Relaxed structures: I-42d CuAlS2(101) on Fd-3m Si(110)

2 cells of CuAlS2(101) on 3 of Si(110), with [010] along [001]; the film is strained by +2.9% and −1.6% in the plane and −0.9% along its normal. The learned potential PET-MAD placed the film on the substrate, for up to three pairs of terminations. DFT then relaxed up to 6 Å on each side of the interface, with the rest of the substrate held and the rest of the film rigid, and the same atoms of each slab alone.

The interface (16 Al, 16 Cu, 6 H, 32 S and 72 Si atoms), relaxed in r2SCAN+rVV10:
142
Lattice="0 5.431 0 -11.5209 0 0 0 0 56" pbc="T T F"
H -11.513 2.223 7.209
H -7.673 2.223 7.209
H -3.832 2.223 7.209
H -9.589 4.58 7.209
H -5.749 4.58 7.209
H -1.909 4.58 7.209
Si -9.593 0.02 8.424
Si -5.753 0.02 8.424
Si -1.913 0.02 8.424
Si -11.513 1.355 8.425
Si -7.672 1.355 8.425
Si -3.832 1.355 8.425
Si -11.515 2.723 10.325
Si -7.675 2.723 10.325
Si -3.834 2.723 10.325
Si -9.594 4.077 10.324
Si -5.754 4.077 10.324
Si -1.914 4.077 10.324
Si -9.599 0.004 12.239
Si -5.758 0.004 12.239
Si -1.918 0.004 12.239
Si -11.517 1.359 12.237
Si -7.677 1.359 12.237
Si -3.836 1.359 12.237
Si -7.681 2.716 14.152
Si -3.84 2.716 14.152
Si 0 2.716 14.152
Si -9.601 4.073 14.152
Si -5.76 4.073 14.152
Si -1.92 4.073 14.152
Si -9.601 0 16.072
Si -5.76 0 16.072
Si -1.92 0 16.072
Si -7.681 1.358 16.072
Si -3.84 1.358 16.072
Si 0 1.358 16.072
Si -7.681 2.716 17.992
Si -3.84 2.716 17.992
Si 0 2.716 17.992
Si -9.601 4.073 17.992
Si -5.76 4.073 17.992
Si -1.92 4.073 17.992
Si -9.601 0 19.912
Si -5.76 0 19.912
Si -1.92 0 19.912
Si -7.681 1.358 19.912
Si -3.84 1.358 19.912
Si 0 1.358 19.912
Si -7.681 2.716 21.833
Si -3.84 2.716 21.833
Si 0 2.716 21.833
Si -9.601 4.073 21.833
Si -5.76 4.073 21.833
Si -1.92 4.073 21.833
Si -9.601 0 23.753
Si -5.76 0 23.753
Si -1.92 0 23.753
Si -7.681 1.358 23.753
Si -3.84 1.358 23.753
Si 0 1.358 23.753
Si -3.853 2.734 25.62
Si -11.52 2.706 25.701
Si -7.665 2.706 25.705
Si -9.594 4.068 25.672
Si -5.77 4.086 25.685
Si -1.913 4.064 25.669
Si -3.85 1.369 27.491
Si -9.576 0.085 27.562
Si -0.056 1.342 27.644
Si -1.972 5.411 27.584
Si -7.632 1.373 27.664
Si -5.722 5.383 27.659
Si -9.519 3.8 29.076
Si -0.132 2.928 29.423
Si -3.707 2.517 29.478
Si -5.635 3.89 29.526
Si -2.123 4.272 29.628
Si -7.573 2.56 29.736
Cu -3.235 0.672 30.892
Cu -9.14 3.186 31.337
S -5.451 5.171 31.355
S -11.332 2.451 31.588
Cu -7.328 1.296 31.674
Cu -1.712 4.212 31.901
S -3.154 2.398 32.644
S -8.88 5.117 32.563
Al -10.681 0.95 33.129
Al -4.914 3.759 33.081
S -6.649 2.405 33.666
S -0.911 5.139 33.807
Al -8.374 3.724 34.302
Al -2.662 1.047 34.354
S -10.093 2.343 34.845
S -4.373 5.08 34.859
Cu -6.114 1.043 35.447
Cu -0.316 3.692 35.492
S -2.073 2.342 36.102
S -7.831 5.037 36.06
Cu -9.569 1.025 36.652
Cu -3.809 3.74 36.652
S -5.551 2.36 37.264
S -11.311 5.075 37.264
Al -1.506 1.009 37.817
Al -7.267 3.725 37.817
S -9.001 2.402 38.406
S -3.241 5.117 38.406
Al -4.984 1.007 38.985
Al -10.745 3.723 38.985
S -0.946 2.368 39.537
S -6.707 5.083 39.537
Cu -8.461 1.01 40.157
Cu -2.7 3.725 40.157
S -4.433 2.323 40.738
S -10.193 5.039 40.738
Cu -0.391 1.025 41.32
Cu -6.151 3.74 41.32
S -7.893 2.36 41.932
S -2.133 5.075 41.932
Al -3.849 1.009 42.485
Al -9.609 3.725 42.485
S -11.344 2.402 43.074
S -5.583 5.117 43.074
Al -7.327 1.007 43.653
Al -1.566 3.723 43.653
S -3.296 2.381 44.196
S -9.056 5.097 44.196
Cu -10.81 0.985 44.905
Cu -5.05 3.701 44.905
S -6.819 2.329 45.402
S -1.058 5.044 45.402
Cu -2.718 1.138 46.033
Cu -8.479 3.854 46.033
S -10.259 2.475 46.547
S -4.499 5.191 46.547
Al -6.307 1.033 47.219
Al -0.547 3.749 47.219
Al -9.911 0.611 47.684
Al -4.151 3.326 47.684
S -2.184 2.38 47.879
S -7.945 5.095 47.879
S -5.713 2.398 48.84
S -11.473 5.114 48.84

The strained slab of I-42d CuAlS2(101) alone (16 Al, 16 Cu and 32 S atoms), relaxed in r2SCAN+rVV10:
64
Lattice="0 5.431 0 -11.5209 0 0 0 0 30.72" pbc="T T F"
S -11.267 2.076 6.508
S -5.507 4.791 6.508
Cu -4.225 0.951 7.051
Cu -9.986 3.667 7.051
Cu -6.766 0.733 7.739
Cu -1.005 3.448 7.739
S -3.103 2.495 8.011
S -8.863 5.211 8.011
Al -10.678 1.125 8.422
Al -4.918 3.841 8.422
S -6.628 2.479 9.105
S -0.868 5.194 9.105
Al -2.652 1.033 9.701
Al -8.412 3.749 9.701
S -10.112 2.376 10.253
S -4.351 5.092 10.253
Cu -6.106 1.038 10.822
Cu -0.345 3.753 10.822
S -2.065 2.341 11.448
S -7.825 5.056 11.448
Cu -9.564 1.032 12.024
Cu -3.803 3.747 12.024
S -5.545 2.367 12.636
S -11.306 5.082 12.636
Al -1.5 1.016 13.189
Al -7.261 3.731 13.189
S -8.995 2.409 13.778
S -3.235 5.124 13.778
Al -4.978 1.014 14.357
Al -10.739 3.73 14.357
S -0.94 2.375 14.909
S -6.701 5.09 14.909
Cu -8.455 1.017 15.529
Cu -2.694 3.732 15.529
S -4.427 2.33 16.11
S -10.187 5.046 16.11
Cu -0.385 1.032 16.692
Cu -6.146 3.747 16.692
S -7.887 2.367 17.304
S -2.127 5.082 17.304
Al -3.843 1.016 17.857
Al -9.603 3.731 17.857
S -11.338 2.409 18.446
S -5.577 5.124 18.446
Al -7.321 1.014 19.025
Al -1.56 3.73 19.025
S -3.29 2.388 19.568
S -9.05 5.104 19.568
Cu -10.804 0.992 20.277
Cu -5.044 3.708 20.277
S -6.813 2.336 20.774
S -1.052 5.051 20.774
Cu -2.712 1.145 21.405
Cu -8.473 3.861 21.405
S -10.254 2.482 21.919
S -4.493 5.198 21.919
Al -6.301 1.04 22.591
Al -0.541 3.756 22.591
Al -9.905 0.617 23.056
Al -4.145 3.333 23.056
S -2.179 2.386 23.251
S -7.939 5.102 23.251
S -5.707 2.405 24.212
S -11.467 5.121 24.212

The interface (16 Al, 16 Cu, 6 H, 32 S and 72 Si atoms), relaxed in r2SCAN+rVV10:
142
Lattice="0 5.431 0 -11.5209 0 0 0 0 56" pbc="T T F"
H -11.513 2.223 7.137
H -7.673 2.223 7.137
H -3.832 2.223 7.137
H -9.589 4.58 7.137
H -5.749 4.58 7.137
H -1.909 4.58 7.137
Si -9.593 0.02 8.352
Si -5.753 0.02 8.352
Si -1.913 0.02 8.352
Si -11.513 1.355 8.353
Si -7.672 1.355 8.353
Si -3.832 1.355 8.353
Si -11.515 2.723 10.253
Si -7.675 2.723 10.253
Si -3.834 2.723 10.253
Si -9.594 4.077 10.251
Si -5.754 4.077 10.251
Si -1.914 4.077 10.251
Si -9.599 0.004 12.167
Si -5.758 0.004 12.167
Si -1.918 0.004 12.167
Si -11.517 1.359 12.165
Si -7.677 1.359 12.165
Si -3.836 1.359 12.165
Si -7.681 2.716 14.08
Si -3.84 2.716 14.08
Si 0 2.716 14.08
Si -9.601 4.073 14.08
Si -5.76 4.073 14.08
Si -1.92 4.073 14.08
Si -9.601 0 16
Si -5.76 0 16
Si -1.92 0 16
Si -7.681 1.358 16
Si -3.84 1.358 16
Si 0 1.358 16
Si -7.681 2.716 17.92
Si -3.84 2.716 17.92
Si 0 2.716 17.92
Si -9.601 4.073 17.92
Si -5.76 4.073 17.92
Si -1.92 4.073 17.92
Si -9.601 0 19.84
Si -5.76 0 19.84
Si -1.92 0 19.84
Si -7.681 1.358 19.84
Si -3.84 1.358 19.84
Si 0 1.358 19.84
Si -7.681 2.716 21.76
Si -3.84 2.716 21.76
Si 0 2.716 21.76
Si -9.601 4.073 21.76
Si -5.76 4.073 21.76
Si -1.92 4.073 21.76
Si -9.601 0 23.681
Si -5.76 0 23.681
Si -1.92 0 23.681
Si -7.681 1.358 23.681
Si -3.84 1.358 23.681
Si 0 1.358 23.681
Si -11.513 2.716 25.614
Si -7.681 2.71 25.606
Si -3.854 2.712 25.597
Si -9.594 4.07 25.581
Si -5.769 4.066 25.603
Si -1.924 4.07 25.622
Si -1.939 0.056 27.51
Si -11.488 1.336 27.531
Si -3.892 1.333 27.508
Si -7.691 1.367 27.536
Si -9.572 5.408 27.504
Si -5.797 5.391 27.547
Si -3.796 2.772 29.309
Si -11.495 2.871 29.291
Si -5.806 3.935 29.41
Si -9.531 4.066 29.392
Si -1.93 4.172 29.417
Si -7.73 2.58 29.547
S -5.657 5.217 31.237
S -0.393 2.024 31.293
Al -7.544 1.143 31.569
Al -1.813 3.788 31.816
S -9.188 5.122 32.228
S -3.558 2.433 32.335
Al -10.914 0.882 32.963
Al -5.266 3.717 32.95
S -6.987 2.348 33.435
S -1.179 5.055 33.566
Cu -2.97 1.022 34.043
Cu -8.713 3.766 34.012
S -10.418 2.309 34.645
S -4.704 5.055 34.677
Cu -6.44 1.03 35.243
Cu -0.64 3.659 35.297
S -8.173 5.065 35.843
S -2.423 2.346 35.855
Al -9.88 1.002 36.416
Al -4.128 3.723 36.415
S -5.865 2.399 37.004
S -0.105 5.115 37.004
Al -1.848 1.005 37.583
Al -7.609 3.72 37.583
S -9.331 2.365 38.134
S -3.571 5.081 38.134
Cu -5.325 1.007 38.755
Cu -11.085 3.723 38.755
S -1.297 2.321 39.335
S -7.057 5.036 39.335
Cu -8.776 1.022 39.918
Cu -3.016 3.738 39.918
S -4.757 2.357 40.529
S -10.518 5.073 40.529
Al -0.713 1.007 41.083
Al -6.473 3.722 41.083
S -8.208 2.399 41.672
S -2.447 5.115 41.672
Al -4.191 1.005 42.251
Al -9.951 3.72 42.251
S -0.152 2.365 42.803
S -5.913 5.081 42.803
Cu -7.667 1.007 43.423
Cu -1.907 3.723 43.423
S -3.639 2.321 44.004
S -9.399 5.036 44.004
Cu -11.11 1.028 44.606
Cu -5.349 3.743 44.606
S -7.104 2.362 45.18
S -1.343 5.078 45.18
Al -3.052 1.006 45.747
Al -8.812 3.721 45.747
S -10.595 2.455 46.338
S -4.835 5.171 46.338
Al -6.545 1.108 47.019
Al -0.784 3.824 47.019
S -2.616 2.49 47.418
S -8.376 5.206 47.418
Cu -10.477 0.692 47.704
Cu -4.716 3.407 47.704
Cu -1.489 0.932 48.333
Cu -7.249 3.647 48.333
S -5.986 2.062 48.941
S -0.226 4.777 48.941

The strained slab of I-42d CuAlS2(101) alone (16 Al, 16 Cu and 32 S atoms), relaxed in r2SCAN+rVV10:
64
Lattice="0 5.431 0 -11.5209 0 0 0 0 30.72" pbc="T T F"
S -11.518 2.375 6.476
S -5.759 5.09 6.477
S -3.524 2.358 7.474
S -9.285 5.074 7.473
Al -7.32 0.602 7.623
Al -1.558 3.317 7.622
Al -10.92 1.024 8.108
Al -5.159 3.739 8.109
S -6.963 2.456 8.779
S -1.202 5.172 8.778
Cu -2.999 1.09 9.309
Cu -8.76 3.805 9.309
S -10.424 2.307 9.936
S -4.664 5.023 9.936
Cu -6.413 1.005 10.458
Cu -0.653 3.72 10.458
S -2.406 2.363 11.142
S -8.167 5.078 11.142
Al -9.894 0.997 11.692
Al -4.133 3.713 11.692
S -5.868 2.384 12.279
S -0.108 5.099 12.279
Al -1.851 0.99 12.858
Al -7.612 3.705 12.858
S -9.334 2.35 13.41
S -3.573 5.065 13.41
Cu -5.327 0.992 14.03
Cu -11.088 3.708 14.03
S -1.299 2.305 14.611
S -7.06 5.021 14.611
Cu -8.779 1.007 15.193
Cu -3.018 3.723 15.193
S -4.76 2.342 15.805
S -10.521 5.058 15.805
Al -0.716 0.991 16.358
Al -6.476 3.707 16.358
S -8.211 2.384 16.947
S -2.45 5.099 16.947
Al -4.194 0.99 17.526
Al -9.954 3.705 17.526
S -0.155 2.35 18.078
S -5.916 5.065 18.078
Cu -7.67 0.992 18.698
Cu -1.909 3.708 18.698
S -3.642 2.305 19.279
S -9.402 5.021 19.279
Cu -11.112 1.012 19.881
Cu -5.352 3.728 19.881
S -7.107 2.347 20.455
S -1.346 5.062 20.455
Al -3.055 0.99 21.023
Al -8.815 3.706 21.023
S -10.598 2.44 21.613
S -4.837 5.155 21.613
Al -6.547 1.093 22.295
Al -0.787 3.808 22.295
S -2.619 2.475 22.693
S -8.379 5.191 22.693
Cu -10.479 0.676 22.98
Cu -4.719 3.392 22.98
Cu -1.492 0.916 23.608
Cu -7.252 3.632 23.608
S -5.989 2.046 24.216
S -0.229 4.762 24.216
